Relaxed surfaces of SmNb4S8 (P63/mmc)

Miller indices refer to the conventional cell with roughly a = 6.7 Å, c = 14.0 Å. A slab's termination, or an adsorbate's site, needn't be the most stable one. Unless it was free, the lattice is the bulk crystal's, which may come from another functional.

A (0001) slab with O added as an adsorbate (16 Nb, 1 O, 32 S and 4 Sm atoms), relaxed in RPBE with the first 43 atoms held:
53
Lattice="6.7894 0 0 0 11.7596 0 0 0 29.7212" pbc="T T F"
Sm 0 11.74 6.857
S 3.395 9.79 8.422
S 1.743 1.011 8.472
S 5.046 1.011 8.472
S 0 3.933 8.461
S 3.395 3.945 8.499
S 1.702 6.858 8.497
S 5.088 6.858 8.497
S 0 9.721 8.466
Nb 1.672 2.988 10.047
Nb 5.118 2.988 10.047
Nb 0 5.865 10.035
Nb 3.395 5.895 10.037
Nb 1.764 8.823 10.035
Nb 5.025 8.823 10.035
Nb 0 11.748 10.04
Nb 3.395 11.681 10.042
S 1.717 0.986 11.593
S 5.072 0.986 11.593
S 0 3.928 11.616
S 3.395 3.92 11.624
S 1.686 6.876 11.617
S 5.104 6.876 11.617
S 0 9.765 11.586
S 3.395 9.798 11.633
Sm 3.395 5.9 13.633
Sm 0 11.74 13.588
S 0 1.96 15.598
S 3.395 1.952 15.605
S 1.678 4.893 15.628
S 5.112 4.893 15.628
S 0 7.842 15.588
S 3.395 7.875 15.635
S 1.709 10.763 15.604
S 5.08 10.763 15.604
Nb 3.395 0.015 17.186
Nb 1.723 2.891 17.174
Nb 5.066 2.891 17.174
Nb 3.395 5.891 17.181
Nb 0 5.958 17.179
Nb 1.631 8.817 17.187
Nb 5.159 8.817 17.187
Nb 0 11.745 17.184
S 0.002 1.948 18.709
S 3.397 1.945 18.742
S 1.687 4.874 18.727
S 5.101 4.896 18.697
S 3.401 7.881 18.722
S 1.696 10.781 18.721
S 5.092 10.782 18.72
S 6.786 7.853 18.787
Sm 2.175 6.637 20.962
O 3.551 6.3 22.217

A (0001) slab with O added as an adsorbate (16 Nb, 1 O, 32 S and 4 Sm atoms), relaxed in RPBE with the first 43 atoms held:
53
Lattice="6.7894 0 0 0 11.7596 0 0 0 29.7212" pbc="T T F"
Sm 0 11.74 6.857
S 3.395 9.79 8.422
S 1.743 1.011 8.472
S 5.046 1.011 8.472
S 0 3.933 8.461
S 3.395 3.945 8.499
S 1.702 6.858 8.497
S 5.088 6.858 8.497
S 0 9.721 8.466
Nb 1.672 2.988 10.047
Nb 5.118 2.988 10.047
Nb 0 5.865 10.035
Nb 3.395 5.895 10.037
Nb 1.764 8.823 10.035
Nb 5.025 8.823 10.035
Nb 0 11.748 10.04
Nb 3.395 11.681 10.042
S 1.717 0.986 11.593
S 5.072 0.986 11.593
S 0 3.928 11.616
S 3.395 3.92 11.624
S 1.686 6.876 11.617
S 5.104 6.876 11.617
S 0 9.765 11.586
S 3.395 9.798 11.633
Sm 3.395 5.9 13.633
Sm 0 11.74 13.588
S 0 1.96 15.598
S 3.395 1.952 15.605
S 1.678 4.893 15.628
S 5.112 4.893 15.628
S 0 7.842 15.588
S 3.395 7.875 15.635
S 1.709 10.763 15.604
S 5.08 10.763 15.604
Nb 3.395 0.015 17.186
Nb 1.723 2.891 17.174
Nb 5.066 2.891 17.174
Nb 3.395 5.891 17.181
Nb 0 5.958 17.179
Nb 1.631 8.817 17.187
Nb 5.159 8.817 17.187
Nb 0 11.745 17.184
S 3.393 1.946 18.746
S 6.787 1.948 18.709
S 1.685 4.886 18.716
S 5.097 4.892 18.725
S 3.402 7.876 18.735
S 1.698 10.78 18.719
S 5.093 10.781 18.718
S 0.001 7.851 18.768
Sm 3.628 6.049 20.964
O 5.132 6.328 22.09

A (0001) slab (16 Nb, 32 S and 4 Sm atoms), relaxed in RPBE with the first 43 atoms held:
52
Lattice="6.7894 0 0 0 11.7596 0 0 0 29.7212" pbc="T T F"
Sm 0 11.74 6.857
S 3.395 9.79 8.422
S 1.743 1.011 8.472
S 5.046 1.011 8.472
S 0 3.933 8.461
S 3.395 3.945 8.499
S 1.702 6.858 8.497
S 5.088 6.858 8.497
S 0 9.721 8.466
Nb 1.672 2.988 10.047
Nb 5.118 2.988 10.047
Nb 0 5.865 10.035
Nb 3.395 5.895 10.037
Nb 1.764 8.823 10.035
Nb 5.025 8.823 10.035
Nb 0 11.748 10.04
Nb 3.395 11.681 10.042
S 1.717 0.986 11.593
S 5.072 0.986 11.593
S 0 3.928 11.616
S 3.395 3.92 11.624
S 1.686 6.876 11.617
S 5.104 6.876 11.617
S 0 9.765 11.586
S 3.395 9.798 11.633
Sm 3.395 5.9 13.633
Sm 0 11.74 13.588
S 0 1.96 15.598
S 3.395 1.952 15.605
S 1.678 4.893 15.628
S 5.112 4.893 15.628
S 0 7.842 15.588
S 3.395 7.875 15.635
S 1.709 10.763 15.604
S 5.08 10.763 15.604
Nb 3.395 0.015 17.186
Nb 1.723 2.891 17.174
Nb 5.066 2.891 17.174
Nb 3.395 5.891 17.181
Nb 0 5.958 17.179
Nb 1.631 8.817 17.187
Nb 5.159 8.817 17.187
Nb 0 11.745 17.184
S 0 1.935 18.723
S 1.652 4.869 18.749
S 5.137 4.869 18.749
S 1.693 10.782 18.724
S 5.097 10.781 18.724
S 3.395 1.947 18.759
S 0 7.848 18.799
S 3.395 7.919 18.753
Sm 3.395 5.903 20.365

A (0001) slab with CO added as an adsorbate (1 C, 16 Nb, 1 O, 32 S and 4 Sm atoms), relaxed in RPBE with the first 43 atoms held:
54
Lattice="6.7894 0 0 0 11.7596 0 0 0 29.7212" pbc="T T F"
Sm 0 11.74 6.857
S 3.395 9.79 8.422
S 1.743 1.011 8.472
S 5.046 1.011 8.472
S 0 3.933 8.461
S 3.395 3.945 8.499
S 1.702 6.858 8.497
S 5.088 6.858 8.497
S 0 9.721 8.466
Nb 1.672 2.988 10.047
Nb 5.118 2.988 10.047
Nb 0 5.865 10.035
Nb 3.395 5.895 10.037
Nb 1.764 8.823 10.035
Nb 5.025 8.823 10.035
Nb 0 11.748 10.04
Nb 3.395 11.681 10.042
S 1.717 0.986 11.593
S 5.072 0.986 11.593
S 0 3.928 11.616
S 3.395 3.92 11.624
S 1.686 6.876 11.617
S 5.104 6.876 11.617
S 0 9.765 11.586
S 3.395 9.798 11.633
Sm 3.395 5.9 13.633
Sm 0 11.74 13.588
S 0 1.96 15.598
S 3.395 1.952 15.605
S 1.678 4.893 15.628
S 5.112 4.893 15.628
S 0 7.842 15.588
S 3.395 7.875 15.635
S 1.709 10.763 15.604
S 5.08 10.763 15.604
Nb 3.395 0.015 17.186
Nb 1.723 2.891 17.174
Nb 5.066 2.891 17.174
Nb 3.395 5.891 17.181
Nb 0 5.958 17.179
Nb 1.631 8.817 17.187
Nb 5.159 8.817 17.187
Nb 0 11.745 17.184
S 0 1.938 18.718
S 1.695 10.78 18.721
S 5.095 10.78 18.721
S 3.395 1.946 18.755
S 1.666 4.882 18.753
S 5.124 4.881 18.753
S 0 7.851 18.792
S 3.395 7.894 18.756
Sm 3.395 5.895 20.468
C 3.447 5.604 23.117
O 3.467 5.496 24.266
